Relaxed point defects in MgZnAl2Ga2Te2Se6 (C2)

Each is one defect in a periodic cell, named by the atoms that it adds and removes. Nearby atoms may have rearranged, and its site needn't be the most stable one. Unless it was free, the lattice is the bulk crystal's, which may come from another functional.

Se in place of one Mg atom (Al8Ga8Mg3Se25Te8Zn4, charge +2), loosely relaxed in r2SCAN+rVV10:
56
Lattice="8.089 0 8.0454 8.2416 0 -8.118 0.0763 11.0412 -8.0817" pbc="T T T"
Se 8.317 9.62 -13.8
Zn 8.296 5.66 -12.18
Ga 10.346 8.388 -10.27
Se 8.235 9.596 -10.306
Se 4.216 9.699 -10.204
Se 12.402 9.706 -10.215
Se 8.368 4.203 -10.143
Te 6.221 7.185 -8.261
Al 8.242 5.572 -8.13
Al 4.191 10.898 -8.122
Mg 8.242 10.881 -8.11
Al 12.278 10.912 -8.136
Te 10.254 7.189 -7.971
Se 8.114 4.21 -6.118
Se 12.249 9.71 -6.059
Ga 10.153 2.942 -5.951
Se 12.298 4.047 -5.964
Ga 6.138 8.38 -5.961
Ga 14.275 8.376 -5.979
Se 4.079 9.7 -6.039
Se 4.187 4.077 -5.924
Se 8.257 9.578 -5.926
Se 10.303 6.955 -4.184
Zn 4.103 0.207 -4.069
Zn 12.275 0.179 -4.109
Se 6.208 1.551 -4.11
Al 4.107 5.581 -4.051
Zn 8.175 5.647 -4.067
Al 12.276 5.557 -4.091
Se 2.149 7.005 -4.139
Se 10.169 1.535 -4.011
Se 6.081 6.994 -3.976
Se 14.253 6.962 -4.031
Al 8.172 0.185 -3.949
Se 8.139 9.612 -2.431
Ga 14.42 2.933 -2.257
Se 4.039 4.082 -2.167
Se 12.284 4.052 -2.211
Ga 10.268 8.375 -2.231
Ga 6.157 2.913 -2.119
Se 8.223 4.191 -2.054
Te 2.026 1.566 -0.178
Te 10.299 1.631 -0.213
Te 6.178 7.23 -0.176
Mg 4.104 5.435 -0.002
Mg 12.22 5.432 -0.047
Al 8.162 5.554 -0.046
Se 8.165 10.839 -0.016
Te 6.015 1.615 0.139
Te 14.306 1.559 0.106
Te 10.142 7.227 0.088
Se 8.097 4.208 1.968
Ga 10.154 2.917 2.053
Al 8.141 0.169 3.882
Se 6.146 1.526 3.924
Se 10.094 1.552 4.041

Se in place of one Mg atom (Al8Ga8Mg3Se25Te8Zn4, charge -2), loosely relaxed in r2SCAN+rVV10:
56
Lattice="8.089 0 8.0454 8.2416 0 -8.118 0.0763 11.0412 -8.0817" pbc="T T T"
Se 8.407 9.408 -13.677
Zn 8.254 5.761 -12.166
Se 8.282 4.281 -10.197
Ga 10.398 8.448 -10.193
Se 8.266 9.621 -10.198
Se 12.437 9.783 -10.163
Se 4.14 9.788 -10.104
Te 6.181 7.136 -8.282
Al 8.231 5.548 -8.125
Mg 8.238 11.013 -8.102
Te 10.296 7.111 -7.964
Se 12.346 9.798 -6.155
Se 4.045 9.797 -6.097
Ga 10.181 2.877 -6.021
Se 8.172 4.285 -6.049
Ga 14.353 8.414 -6.034
Ga 6.084 8.455 -6.045
Se 8.214 9.629 -6.002
Se 12.307 4.036 -5.857
Se 4.193 4.099 -5.855
Se 10.342 7.052 -4.19
Zn 4.112 0.147 -4.064
Zn 12.27 0.189 -4.105
Se 6.235 1.474 -4.144
Al 12.263 5.618 -4.095
Al 4.129 5.658 -4.061
Zn 8.213 5.773 -4.083
Se 2.176 7.056 -4.065
Al 8.193 0.079 -3.988
Se 10.137 1.504 -4.002
Se 14.202 7.027 -4.023
Se 6.066 7.083 -4.038
Se 8.078 9.5 -2.475
Se 4.07 4.091 -2.287
Se 12.232 4.069 -2.308
Ga 6.17 2.905 -2.197
Ga 14.352 2.887 -2.188
Ga 10.198 8.429 -2.175
Se 8.202 4.23 -2.111
Te 10.286 1.671 -0.164
Te 1.971 1.815 -0.198
Al 12.428 0.143 -0.068
Mg 12.28 5.224 -0.08
Te 6.066 7.019 -0.125
Al 3.899 0.147 -0.033
Mg 4.018 5.16 0.011
Al 8.157 5.52 -0.05
Te 10.226 7.042 0.042
Se 8.175 9.876 0.027
Te 6.038 1.681 0.085
Te 14.371 1.777 0.075
Se 8.132 4.237 2.015
Ga 10.177 2.923 2.101
Al 8.12 0.11 3.937
Se 6.156 1.518 3.905
Se 10.091 1.501 4.055

Se in place of one Mg atom (Al8Ga8Mg3Se25Te8Zn4, charge +1, atomic moments summing to 0.6 μB), loosely relaxed in r2SCAN+rVV10:
56
Lattice="8.089 0 8.0454 8.2416 0 -8.118 0.0763 11.0412 -8.0817" pbc="T T T"
Se 8.281 9.596 -13.788
Zn 8.294 5.675 -12.166
Ga 10.366 8.402 -10.26
Se 8.25 9.6 -10.308
Se 4.211 9.736 -10.162
Se 12.415 9.727 -10.191
Se 8.377 4.217 -10.144
Te 6.231 7.189 -8.266
Al 8.245 5.564 -8.117
Mg 8.228 10.906 -8.135
Al 4.139 11.021 -8.106
Al 12.284 10.972 -8.123
Te 10.268 7.171 -7.977
Se 8.15 4.217 -6.104
Se 12.245 9.736 -6.051
Ga 10.188 2.89 -6.023
Ga 6.141 8.42 -5.987
Se 8.274 9.592 -5.973
Se 4.086 9.738 -6.05
Se 12.319 4.044 -5.93
Se 4.193 4.081 -5.937
Ga 14.256 8.366 -5.941
Se 10.337 6.955 -4.169
Zn 12.274 0.182 -4.1
Se 6.226 1.552 -4.111
Al 12.287 5.534 -4.061
Al 4.122 5.597 -4.074
Zn 8.193 5.67 -4.085
Se 2.158 7.018 -4.132
Zn 4.115 0.207 -4.043
Al 8.193 0.186 -3.962
Se 10.175 1.545 -4.015
Se 6.082 7.009 -4.014
Se 14.24 6.957 -3.992
Se 8.123 9.562 -2.507
Ga 14.453 2.897 -2.231
Se 12.31 4.021 -2.186
Se 4.055 4.102 -2.2
Ga 10.264 8.411 -2.237
Ga 6.168 2.929 -2.128
Se 8.226 4.224 -2.06
Te 2.006 1.598 -0.187
Te 10.27 1.64 -0.203
Mg 12.225 5.44 -0.052
Te 6.146 7.191 -0.139
Mg 4.092 5.374 0.01
Al 8.167 5.568 -0.042
Se 7.829 10.485 -0.031
Te 14.348 1.511 0.107
Te 6.053 1.645 0.125
Te 10.148 7.244 0.083
Se 8.106 4.23 1.978
Ga 10.155 2.924 2.055
Al 8.158 0.157 3.867
Se 6.164 1.52 3.926
Se 10.1 1.558 4.042

Se in place of one Mg atom (Al8Ga8Mg3Se25Te8Zn4, charge -1, atomic moments summing to 0.6 μB), loosely relaxed in r2SCAN+rVV10:
56
Lattice="8.089 0 8.0454 8.2416 0 -8.118 0.0763 11.0412 -8.0817" pbc="T T T"
Se 8.296 9.434 -13.701
Zn 8.265 5.718 -12.164
Se 8.29 4.258 -10.169
Ga 10.391 8.402 -10.223
Se 8.268 9.601 -10.231
Se 12.427 9.736 -10.178
Se 4.166 9.81 -10.121
Te 6.197 7.191 -8.273
Al 8.209 5.553 -8.115
Mg 8.284 10.992 -8.128
Te 10.284 7.093 -7.975
Se 8.134 4.256 -6.065
Se 4.064 9.815 -6.089
Se 12.272 9.756 -6.1
Ga 10.171 2.887 -5.995
Ga 14.25 8.341 -5.958
Ga 6.115 8.49 -6.031
Se 8.254 9.646 -5.998
Se 4.227 4.107 -5.939
Se 12.303 4.028 -5.814
Se 10.35 7.008 -4.175
Zn 4.107 0.188 -4.066
Zn 12.269 0.191 -4.088
Se 6.236 1.505 -4.148
Al 4.155 5.649 -4.111
Zn 8.192 5.745 -4.099
Se 2.169 7.029 -4.109
Al 8.178 0.099 -3.979
Se 10.13 1.498 -3.998
Al 12.274 5.567 -4.021
Se 14.21 6.983 -3.958
Se 6.077 7.091 -4.046
Se 8.089 9.535 -2.518
Se 4.098 4.101 -2.319
Ga 6.199 2.929 -2.194
Ga 14.378 2.863 -2.159
Se 12.25 4.046 -2.186
Ga 10.229 8.464 -2.245
Se 8.241 4.245 -2.103
Te 10.35 1.652 -0.178
Te 2.069 1.863 -0.195
Al 12.395 0.028 -0.05
Mg 12.203 5.417 -0.061
Al 8.125 5.55 -0.061
Te 5.997 6.998 -0.086
Al 3.969 0.157 -0.026
Te 14.529 1.486 0.03
Mg 3.966 5.097 0.016
Te 10.12 7.201 0.046
Se 8.038 9.985 0.016
Te 6.094 1.689 0.078
Se 8.146 4.245 1.988
Ga 10.196 2.941 2.07
Al 8.126 0.164 3.903
Se 6.144 1.546 3.909
Se 10.093 1.552 4.044

Se in place of one Zn atom (Al8Ga8Mg4Se25Te8Zn3, charge +2), loosely relaxed in r2SCAN+rVV10:
56
Lattice="8.089 0 8.0454 8.2416 0 -8.118 0.0763 11.0412 -8.0817" pbc="T T T"
Se 8.336 9.575 -14.003
Zn 8.303 5.73 -12.175
Se 8.235 9.58 -10.308
Se 8.336 4.218 -10.208
Ga 10.351 8.416 -10.217
Se 12.399 9.758 -10.153
Se 4.271 9.75 -10.13
Te 6.206 7.144 -8.258
Al 8.226 5.535 -8.19
Mg 8.258 10.863 -8.12
Te 10.248 7.121 -7.954
Se 8.033 4.052 -6.164
Se 12.256 9.745 -6.117
Se 4.083 9.757 -6.062
Ga 10.223 2.805 -5.993
Ga 14.307 8.417 -6.04
Ga 6.142 8.482 -6.049
Se 4.164 4.058 -5.884
Se 12.286 4.056 -5.924
Se 8.27 9.593 -5.91
Se 6.235 1.456 -4.179
Se 10.474 7.165 -4.199
Al 8.202 0.041 -4.075
Zn 4.102 0.156 -4.068
Zn 12.287 0.173 -4.08
Al 4.041 5.562 -4.06
Al 12.362 5.579 -4.096
Se 2.178 7.071 -4.117
Se 10.15 1.476 -3.998
Se 8.186 5.739 -4.042
Se 14.264 7.044 -4.047
Se 5.968 7.119 -3.967
Se 12.249 4.072 -2.266
Ga 6.122 2.792 -2.201
Ga 14.377 2.909 -2.233
Se 4.086 4.068 -2.218
Se 8.16 9.597 -2.241
Ga 10.296 8.487 -2.125
Se 8.28 4.1 -2.046
Te 2.074 1.642 -0.188
Te 10.215 1.676 -0.18
Te 6.135 7.142 -0.197
Mg 12.246 5.322 -0.05
Al 4.103 0.035 -0.017
Al 12.254 0.06 -0.044
Mg 4.081 5.327 -0.005
Al 8.172 5.576 0.014
Mg 8.186 10.862 -0.032
Te 6.132 1.662 0.123
Te 14.323 1.689 0.072
Te 10.205 7.153 0.089
Se 8.092 4.231 2.013
Ga 10.124 2.894 2.114
Se 6.157 1.496 3.933
Al 8.121 0.09 4.006
Se 10.087 1.492 4.074

Se in place of one Zn atom (Al8Ga8Mg4Se25Te8Zn3, charge +1, atomic moments summing to 0.6 μB), relaxed in r2SCAN+rVV10:
56
Lattice="8.089 0 8.0454 8.2416 0 -8.118 0.0763 11.0412 -8.0817" pbc="T T T"
Se 8.338 9.59 -14.009
Zn 8.277 5.71 -12.161
Ga 10.349 8.417 -10.252
Se 8.238 9.602 -10.326
Se 8.34 4.196 -10.22
Se 12.382 9.774 -10.162
Se 4.311 9.754 -10.138
Te 6.229 7.119 -8.268
Al 8.261 5.497 -8.184
Mg 8.248 10.842 -8.111
Te 10.26 7.141 -7.984
Se 8.091 4.102 -6.21
Se 12.253 9.737 -6.115
Se 4.077 9.756 -6.082
Ga 10.191 2.87 -6.046
Se 12.314 4.05 -5.954
Ga 6.105 8.412 -6.029
Ga 14.309 8.423 -6.028
Se 4.152 4.051 -5.89
Se 8.237 9.554 -5.911
Se 6.238 1.488 -4.182
Se 10.508 7.112 -4.206
Al 8.21 0.071 -4.09
Zn 4.118 0.156 -4.072
Zn 12.261 0.181 -4.106
Al 4.01 5.582 -4.082
Al 12.376 5.563 -4.115
Se 2.114 7.053 -4.138
Se 10.144 1.513 -4.043
Se 14.271 7.035 -4.047
Se 5.814 7.179 -3.94
Se 8.169 5.992 -3.595
Se 12.272 4.052 -2.279
Se 8.219 9.569 -2.258
Ga 6.107 2.811 -2.194
Ga 14.391 2.88 -2.239
Se 4.067 4.082 -2.227
Ga 10.365 8.445 -2.168
Se 8.249 4.127 -1.98
Te 2.082 1.629 -0.208
Te 10.215 1.648 -0.178
Te 6.15 7.162 -0.182
Mg 12.266 5.308 -0.063
Mg 8.202 10.848 -0.056
Al 4.103 0.03 -0.027
Al 12.25 0.047 -0.045
Mg 4.093 5.352 -0.017
Al 8.17 5.567 0.047
Te 6.131 1.653 0.118
Te 14.317 1.653 0.061
Te 10.223 7.136 0.08
Se 8.088 4.218 2.033
Ga 10.122 2.879 2.107
Se 6.162 1.464 3.925
Al 8.127 0.06 3.993
Se 10.088 1.471 4.064

Se in place of one Ga atom (Al8Ga7Mg4Se25Te8Zn4, charge +1), loosely relaxed in r2SCAN+rVV10:
56
Lattice="8.089 0 8.0454 8.2416 0 -8.118 0.0763 11.0412 -8.0817" pbc="T T T"
Se 8.352 9.599 -13.976
Zn 8.291 5.705 -12.191
Se 8.215 9.545 -10.287
Se 8.306 4.22 -10.198
Ga 10.354 8.398 -10.249
Se 12.411 9.696 -10.152
Se 4.217 9.741 -10.147
Al 8.22 5.577 -8.205
Te 6.174 7.15 -8.241
Mg 8.226 10.851 -8.099
Te 10.245 7.157 -7.964
Se 8.037 4.275 -6.14
Se 12.266 9.73 -6.102
Se 4.054 9.762 -6.07
Se 10.242 2.945 -5.955
Se 12.518 4.15 -5.974
Ga 6.107 8.429 -5.979
Ga 14.316 8.419 -6.022
Se 4.16 4.063 -5.893
Se 8.234 9.581 -5.897
Se 10.319 7.015 -4.172
Zn 12.32 0.125 -4.06
Zn 4.127 0.161 -4.074
Se 6.244 1.492 -4.136
Al 4.11 5.608 -4.076
Al 12.309 5.646 -4.076
Zn 8.178 5.723 -4.058
Se 2.16 7.03 -4.121
Al 8.164 0.033 -4.025
Se 6.061 7.035 -4.008
Se 14.269 7.044 -4.029
Se 10.16 1.399 -3.816
Se 12.237 4.075 -2.29
Ga 6.202 2.897 -2.168
Ga 14.352 2.891 -2.206
Se 4.091 4.082 -2.243
Ga 10.273 8.395 -2.173
Se 8.178 9.614 -2.216
Se 8.249 4.212 -2.095
Te 2.06 1.684 -0.268
Te 10.213 1.614 -0.168
Te 6.173 7.173 -0.18
Al 12.246 0.004 -0.054
Mg 12.218 5.314 -0.063
Mg 4.093 5.41 -0.09
Al 4.109 0.014 -0.032
Al 8.175 5.528 -0.049
Mg 8.139 10.873 -0.009
Te 6.102 1.647 0.11
Te 14.255 1.645 0.073
Te 10.188 7.15 0.101
Se 8.099 4.215 1.993
Ga 10.137 2.879 2.108
Se 6.161 1.492 3.944
Al 8.115 0.073 4.013
Se 10.087 1.478 4.094

Se in place of one Al atom (Al7Ga8Mg4Se25Te8Zn4, charge +3), loosely relaxed in r2SCAN+rVV10:
56
Lattice="8.089 0 8.0454 8.2416 0 -8.118 0.0763 11.0412 -8.0817" pbc="T T T"
Se 8.714 9.137 -14.333
Zn 8.264 5.624 -12.162
Se 12.22 9.685 -10.177
Se 8.29 4.195 -10.145
Ga 10.266 8.223 -10.08
Se 4.193 9.775 -10.121
Se 7.882 9.187 -9.995
Te 6.475 7.388 -8.332
Al 8.345 5.486 -8.111
Mg 4.173 5.634 -8.087
Mg 8.253 10.908 -8.056
Al 12.33 11.013 -8.15
Te 10.384 7.012 -7.81
Ga 14.398 8.226 -6.198
Se 8.044 4.245 -6.061
Se 12.45 9.7 -6.117
Se 4.126 9.777 -6.103
Ga 10.08 2.936 -6.044
Se 4.181 4.198 -6.001
Ga 6.241 8.605 -5.945
Se 12.229 4.001 -5.791
Se 8.358 9.693 -5.846
Se 6.335 1.534 -4.154
Se 8.215 0.023 -4.071
Zn 4.081 0.117 -4.101
Zn 12.314 0.113 -4.074
Al 4.142 5.632 -4.088
Al 12.249 5.651 -4.057
Zn 8.185 5.755 -4.08
Se 14.267 6.982 -4.14
Se 6.085 7.078 -4.089
Se 10.292 7.078 -4.056
Se 10.098 1.539 -3.991
Se 2.122 6.96 -4.013
Se 4.188 3.999 -2.339
Se 8.042 9.716 -2.277
Ga 10.156 8.626 -2.213
Ga 6.333 2.928 -2.106
Ga 14.304 2.928 -2.102
Se 8.369 4.239 -2.104
Se 12.218 4.219 -2.145
Te 10.258 1.607 -0.259
Te 6.025 7.019 -0.347
Te 2.032 1.698 -0.18
Al 8.058 5.484 -0.059
Mg 8.153 10.915 -0.056
Al 4.081 0.116 -0.029
Mg 4.09 5.062 -0.009
Te 14.232 1.62 0.143
Te 6.127 1.691 0.15
Te 9.934 7.383 0.163
Ga 10.181 2.911 1.987
Se 8.118 4.202 1.975
Al 8.118 0.242 4.011
Se 6.086 1.579 3.993
Se 10.154 1.578 4.018

Se in place of one Al atom (Al7Ga8Mg4Se25Te8Zn4, charge +1), loosely relaxed in r2SCAN+rVV10:
56
Lattice="8.089 0 8.0454 8.2416 0 -8.118 0.0763 11.0412 -8.0817" pbc="T T T"
Se 8.32 9.602 -14.001
Se 8.327 4.123 -10.459
Ga 10.332 8.464 -10.281
Se 8.216 9.616 -10.301
Se 12.412 9.709 -10.168
Se 4.242 9.722 -10.1
Te 6.259 7.188 -8.322
Se 8.282 5.46 -8.119
Mg 8.231 10.929 -8.112
Te 10.271 7.255 -7.908
Se 12.243 9.726 -6.157
Se 4.075 9.708 -6.102
Ga 6.146 8.449 -5.967
Ga 14.302 8.419 -6.045
Ga 10.187 2.875 -5.91
Se 4.175 4.089 -5.875
Se 12.286 4.087 -5.91
Se 8.256 9.606 -5.928
Se 8.104 4.135 -5.775
Se 6.228 1.491 -4.153
Zn 16.33 5.728 -4.237
Zn 4.122 0.141 -4.071
Al 8.192 0.078 -4.078
Zn 12.272 0.115 -4.112
Al 4.109 5.63 -4.055
Al 12.274 5.629 -4.097
Se 2.141 7.041 -4.1
Se 14.234 7.048 -4.062
Se 10.322 7.056 -4.139
Se 10.177 1.447 -3.966
Se 6.084 7.035 -4.024
Zn 8.236 5.729 -3.941
Ga 14.336 2.88 -2.283
Se 12.243 4.092 -2.279
Ga 6.166 2.89 -2.169
Se 4.059 4.098 -2.227
Se 8.171 9.611 -2.224
Ga 10.273 8.419 -2.15
Se 8.24 4.17 -2.044
Te 10.235 1.658 -0.194
Te 6.153 7.14 -0.183
Al 12.261 0.051 -0.086
Te 2.034 1.683 -0.111
Mg 12.246 5.308 -0.057
Al 4.062 0.055 -0.013
Te 14.273 1.688 0.036
Mg 4.09 5.328 -0.004
Al 8.179 5.504 -0.042
Mg 8.154 10.901 -0.029
Te 6.08 1.669 0.116
Te 10.199 7.144 0.11
Se 8.096 4.19 1.968
Ga 10.155 2.888 2.09
Se 6.137 1.445 3.9
Al 8.126 0.076 4.009
Se 10.098 1.474 4.056

Se in place of one Al atom (Al7Ga8Mg4Se25Te8Zn4, charge +2, atomic moments summing to 0.6 μB), relaxed in r2SCAN+rVV10:
56
Lattice="8.089 0 8.0454 8.2416 0 -8.118 0.0763 11.0412 -8.0817" pbc="T T T"
Se 8.479 9.368 -14.058
Zn 8.265 5.641 -12.16
Ga 10.331 8.309 -10.227
Se 8.049 9.363 -10.241
Se 12.307 9.723 -10.204
Se 8.305 4.201 -10.146
Se 4.22 9.76 -10.139
Te 6.305 7.265 -8.294
Al 8.275 5.534 -8.125
Mg 8.241 10.847 -8.094
Al 12.325 11.023 -8.148
Te 10.294 7.142 -7.916
Se 8.139 4.243 -6.08
Se 12.332 9.728 -6.091
Se 4.095 9.777 -6.066
Ga 10.199 2.96 -6.031
Ga 14.297 8.303 -6.049
Ga 6.156 8.49 -5.964
Se 4.184 4.083 -5.925
Se 12.334 4.069 -5.907
Se 8.281 9.617 -5.878
Se 6.182 1.624 -4.21
Se 8.199 0.075 -4.076
Zn 4.059 0.162 -4.071
Zn 12.338 0.188 -4.095
Al 4.131 5.603 -4.075
Al 12.26 5.606 -4.079
Zn 8.189 5.735 -4.089
Se 2.137 6.971 -4.107
Se 10.314 7.036 -4.12
Se 6.069 7.039 -4.037
Se 14.244 6.977 -4.047
Se 10.25 1.662 -3.941
Se 8.132 9.63 -2.253
Ga 14.35 2.886 -2.157
Se 4.097 4.063 -2.247
Se 12.226 4.091 -2.223
Ga 10.243 8.476 -2.18
Ga 6.232 2.947 -2.121
Se 8.28 4.241 -2.095
Te 10.228 1.593 -0.206
Te 6.132 7.151 -0.242
Te 2.045 1.643 -0.136
Mg 12.264 5.448 -0.052
Al 4.085 0.053 -0.024
Mg 4.095 5.308 -0.02
Al 8.148 5.531 -0.044
Mg 8.164 10.865 -0.039
Te 6.126 1.638 0.104
Te 14.256 1.603 0.106
Te 10.119 7.252 0.148
Ga 10.139 2.888 2.049
Se 8.099 4.211 1.98
Se 6.165 1.548 3.947
Al 8.127 0.132 4.011
Se 10.093 1.548 4.063

Te in place of one Mg atom (Al8Ga8Mg3Se24Te9Zn4, charge +2), loosely relaxed in r2SCAN+rVV10:
56
Lattice="8.089 0 8.0454 8.2416 0 -8.118 0.0763 11.0412 -8.0817" pbc="T T T"
Se 8.274 9.56 -13.608
Zn 8.294 5.664 -12.169
Ga 10.325 8.4 -10.266
Se 8.222 9.624 -10.227
Se 4.233 9.721 -10.225
Se 12.382 9.72 -10.215
Se 8.378 4.197 -10.14
Te 6.23 7.186 -8.265
Al 8.245 5.564 -8.13
Al 4.243 10.93 -8.136
Al 12.276 10.92 -8.127
Mg 8.273 10.957 -8.099
Te 10.247 7.195 -7.973
Se 8.108 4.193 -6.129
Se 4.097 9.724 -6.057
Ga 10.158 2.932 -5.971
Se 12.311 4.036 -5.981
Ga 6.149 8.397 -5.975
Se 8.273 9.594 -5.983
Se 12.227 9.74 -6.027
Se 4.192 4.107 -5.913
Ga 14.235 8.383 -5.89
Se 10.33 6.912 -4.221
Zn 12.273 0.192 -4.114
Zn 4.116 0.261 -4.059
Se 6.221 1.601 -4.106
Al 12.283 5.503 -4.082
Zn 8.173 5.643 -4.093
Se 2.141 7.013 -4.133
Se 10.167 1.547 -4.015
Al 4.111 5.609 -4.044
Se 14.227 6.927 -3.987
Se 6.093 7.007 -3.989
Al 8.159 0.213 -3.87
Se 8.161 9.568 -2.608
Ga 10.3 8.376 -2.324
Ga 14.432 2.917 -2.247
Se 12.29 4.025 -2.188
Ga 6.171 2.945 -2.105
Se 4.062 4.129 -2.145
Se 8.23 4.238 -2.044
Te 2.066 1.549 -0.184
Te 10.33 1.663 -0.218
Te 6.182 7.307 -0.137
Mg 12.23 5.448 -0.04
Mg 4.113 5.476 0.016
Al 8.166 5.615 -0.05
Te 10.156 7.29 0.042
Te 8.232 10.539 -0.028
Te 14.342 1.486 0.09
Te 6.05 1.65 0.146
Se 8.108 4.253 1.949
Ga 10.165 2.953 2.036
Al 8.152 0.208 3.8
Se 6.145 1.542 3.91
Se 10.093 1.594 4.028

Te in place of one Mg atom (Al8Ga8Mg3Se24Te9Zn4, charge +1, atomic moments summing to 0.6 μB), loosely relaxed in r2SCAN+rVV10:
56
Lattice="8.089 0 8.0454 8.2416 0 -8.118 0.0763 11.0412 -8.0817" pbc="T T T"
Se 8.303 9.481 -13.595
Zn 8.288 5.681 -12.156
Se 8.333 4.214 -10.151
Ga 10.358 8.433 -10.239
Se 8.238 9.632 -10.217
Se 4.24 9.744 -10.186
Se 12.399 9.768 -10.188
Te 6.207 7.155 -8.276
Al 8.256 5.571 -8.14
Al 4.176 11.014 -8.132
Mg 8.242 10.974 -8.091
Te 10.272 7.188 -7.963
Se 8.119 4.238 -6.108
Se 4.079 9.746 -6.082
Se 12.246 9.781 -6.088
Ga 10.124 2.91 -5.977
Se 12.284 4.018 -5.995
Ga 6.126 8.406 -6.001
Se 8.246 9.601 -5.979
Se 4.174 4.107 -5.872
Ga 14.233 8.402 -5.913
Se 10.339 6.941 -4.253
Zn 4.111 0.235 -4.065
Zn 12.288 0.194 -4.122
Se 6.218 1.569 -4.121
Al 12.271 5.512 -4.121
Zn 8.175 5.699 -4.092
Se 2.146 7.038 -4.105
Se 10.159 1.525 -4.016
Al 4.105 5.635 -4.036
Se 14.209 6.94 -4.007
Se 6.074 7.046 -3.989
Al 8.158 0.175 -3.905
Se 8.206 9.503 -2.564
Se 12.256 4.023 -2.267
Ga 10.344 8.343 -2.302
Ga 14.388 2.88 -2.188
Se 4.061 4.13 -2.163
Ga 6.166 2.94 -2.137
Se 8.208 4.252 -2.068
Te 1.97 1.566 -0.185
Te 10.259 1.688 -0.204
Al 12.268 0.035 -0.063
Mg 12.27 5.321 -0.072
Te 6.201 7.294 -0.148
Mg 4.13 5.455 0.006
Al 8.174 5.585 -0.041
Te 10.217 7.175 0.024
Te 8.427 10.372 -0.003
Te 14.318 1.643 0.107
Te 6.044 1.676 0.133
Se 8.107 4.25 1.979
Ga 10.154 2.939 2.066
Al 8.146 0.166 3.859
Se 6.161 1.528 3.926
Se 10.09 1.562 4.052

Te in place of one Zn atom (Al8Ga8Mg4Se24Te9Zn3, charge +2), relaxed in r2SCAN+rVV10:
56
Lattice="8.089 0 8.0454 8.2416 0 -8.118 0.0763 11.0412 -8.0817" pbc="T T T"
Se 8.344 9.589 -14.004
Zn 8.303 5.701 -12.169
Se 8.22 9.597 -10.309
Se 8.327 4.193 -10.206
Ga 10.329 8.423 -10.225
Se 12.383 9.746 -10.156
Se 4.321 9.776 -10.112
Te 6.188 7.134 -8.264
Al 8.224 5.54 -8.215
Mg 8.249 10.859 -8.109
Te 10.245 7.126 -7.962
Se 8.064 4.045 -6.195
Ga 6.069 8.487 -6.064
Se 12.27 9.736 -6.117
Se 4.035 9.783 -6.081
Ga 10.257 2.787 -6.002
Ga 14.323 8.415 -6.036
Se 4.168 4.052 -5.875
Se 12.301 4.068 -5.927
Se 8.224 9.559 -5.91
Se 6.231 1.473 -4.175
Se 10.628 7.242 -4.196
Al 8.199 0.055 -4.076
Zn 4.107 0.152 -4.072
Zn 12.275 0.168 -4.077
Al 3.986 5.567 -4.065
Al 12.422 5.581 -4.089
Te 8.209 5.821 -4.069
Se 2.127 7.069 -4.12
Se 10.149 1.49 -3.992
Se 14.314 7.043 -4.041
Se 5.814 7.196 -3.965
Se 12.246 4.063 -2.275
Ga 6.102 2.786 -2.183
Ga 14.366 2.884 -2.237
Se 4.074 4.075 -2.218
Se 8.2 9.566 -2.241
Ga 10.363 8.505 -2.104
Se 8.273 4.069 -1.992
Te 2.067 1.659 -0.206
Te 10.221 1.651 -0.174
Te 6.142 7.143 -0.194
Mg 12.243 5.298 -0.051
Al 12.257 0.04 -0.047
Al 4.099 0.066 -0.017
Mg 4.082 5.337 -0.009
Al 8.171 5.567 0.037
Mg 8.185 10.859 -0.041
Te 6.133 1.672 0.143
Te 14.309 1.666 0.061
Te 10.213 7.142 0.09
Se 8.101 4.209 2.022
Ga 10.136 2.877 2.111
Se 6.158 1.468 3.932
Al 8.122 0.063 4.005
Se 10.084 1.473 4.071

Te in place of one Zn atom (Al8Ga8Mg4Se24Te9Zn3, charge +1, atomic moments summing to 0.6 μB), relaxed in r2SCAN+rVV10:
56
Lattice="8.089 0 8.0454 8.2416 0 -8.118 0.0763 11.0412 -8.0817" pbc="T T T"
Se 8.349 9.595 -14.017
Zn 8.282 5.674 -12.148
Ga 10.338 8.416 -10.26
Se 8.233 9.61 -10.337
Se 8.325 4.189 -10.191
Se 12.372 9.763 -10.177
Se 4.348 9.784 -10.112
Te 6.204 7.122 -8.292
Al 8.247 5.511 -8.167
Mg 8.232 10.836 -8.115
Te 10.252 7.144 -7.996
Se 8.124 4.162 -6.163
Ga 6.034 8.446 -6.079
Se 12.285 9.734 -6.119
Se 4.016 9.783 -6.1
Ga 10.194 2.881 -6.032
Se 12.321 4.056 -5.954
Ga 14.333 8.41 -6.032
Se 4.158 4.039 -5.884
Se 8.193 9.536 -5.915
Se 6.238 1.493 -4.186
Se 10.646 7.202 -4.236
Al 8.211 0.08 -4.099
Zn 4.129 0.152 -4.073
Zn 12.258 0.185 -4.106
Al 3.967 5.573 -4.089
Al 12.427 5.566 -4.117
Se 2.077 7.042 -4.14
Se 10.146 1.52 -4.032
Se 14.317 7.034 -4.042
Se 5.697 7.242 -3.986
Te 8.18 6.069 -3.618
Se 12.265 4.048 -2.293
Se 8.255 9.564 -2.254
Ga 6.103 2.782 -2.176
Ga 14.38 2.863 -2.229
Se 4.077 4.084 -2.228
Ga 10.423 8.468 -2.16
Se 8.265 4.028 -1.914
Te 10.216 1.615 -0.169
Te 2.059 1.665 -0.208
Te 6.165 7.135 -0.187
Al 12.26 0.026 -0.058
Mg 12.271 5.28 -0.064
Mg 8.192 10.864 -0.058
Al 4.077 0.073 -0.021
Mg 4.081 5.355 -0.019
Te 14.291 1.634 0.058
Te 6.123 1.654 0.146
Al 8.174 5.522 0.063
Te 10.229 7.108 0.057
Ga 10.135 2.855 2.106
Se 8.098 4.184 2.053
Se 6.166 1.455 3.927
Al 8.126 0.048 3.989
Se 10.09 1.453 4.066
